Relaxed crystal structures

NbMo2BC (Cmcm), relaxed in r2SCAN:
{"group": "Cmcm", "cell": {"a": 3.123, "b": 9.833, "c": 7.821}, "sites": [["Nb", "4c", 0, 0.0806, 0.25], ["Mo", "8f", 0, 0.3587, 0.0631], ["B", "4c", 0, 0.7529, 0.25], ["C", "4a", 0, 0, 0]]}

LuTc2SiC (Cmcm), relaxed in r2SCAN:
{"group": "Cmcm", "cell": {"a": 3.381, "b": 11.599, "c": 7.468}, "sites": [["Lu", "4c", 0, 0.5379, 0.25], ["Tc", "8f", 0, 0.8395, 0.0517], ["Si", "4c", 0, 0.2565, 0.25], ["C", "4a", 0, 0, 0]]}

LuMo2SiC (Cmcm), relaxed in r2SCAN:
{"group": "Cmcm", "cell": {"a": 3.573, "b": 11.498, "c": 7.585}, "sites": [["Lu", "4c", 0, 0.5341, 0.25], ["Mo", "8f", 0, 0.8328, 0.06], ["Si", "4c", 0, 0.2471, 0.25], ["C", "4a", 0, 0, 0]]}

LuTc2GeC (Cmcm), relaxed in r2SCAN:
{"group": "Cmcm", "cell": {"a": 3.376, "b": 11.743, "c": 7.62}, "sites": [["Lu", "4c", 0, 0.5328, 0.25], ["Tc", "8f", 0, 0.8424, 0.0503], ["Ge", "4c", 0, 0.2508, 0.25], ["C", "4a", 0, 0, 0]]}

LuTc2AlC (Cmcm), relaxed in r2SCAN:
{"group": "Cmcm", "cell": {"a": 3.386, "b": 11.569, "c": 7.766}, "sites": [["Lu", "4c", 0, 0.5298, 0.25], ["Tc", "8f", 0, 0.8396, 0.0494], ["Al", "4c", 0, 0.2531, 0.25], ["C", "4a", 0, 0, 0]]}

LuTc2SiC (Immm), relaxed in r2SCAN:
{"group": "Immm", "cell": {"a": 3.298, "b": 12.059, "c": 7.462}, "sites": [["Lu", "2b", 0, 0.5, 0.5], ["Lu", "2d", 0.5, 0, 0.5], ["Tc", "8l", 0, 0.1584, 0.2105], ["Si", "4h", 0, 0.2546, 0.5], ["C", "4i", 0, 0, 0.244]]}

LuTc2SiC (Cmcm), relaxed in r2SCAN:
{"group": "Cmcm", "cell": {"a": 3.076, "b": 10.322, "c": 8.689}, "sites": [["Lu", "4c", 0, 0.0582, 0.25], ["Tc", "8f", 0, 0.3651, 0.0422], ["Si", "4c", 0, 0.776, 0.25], ["C", "4a", 0, 0, 0]]}
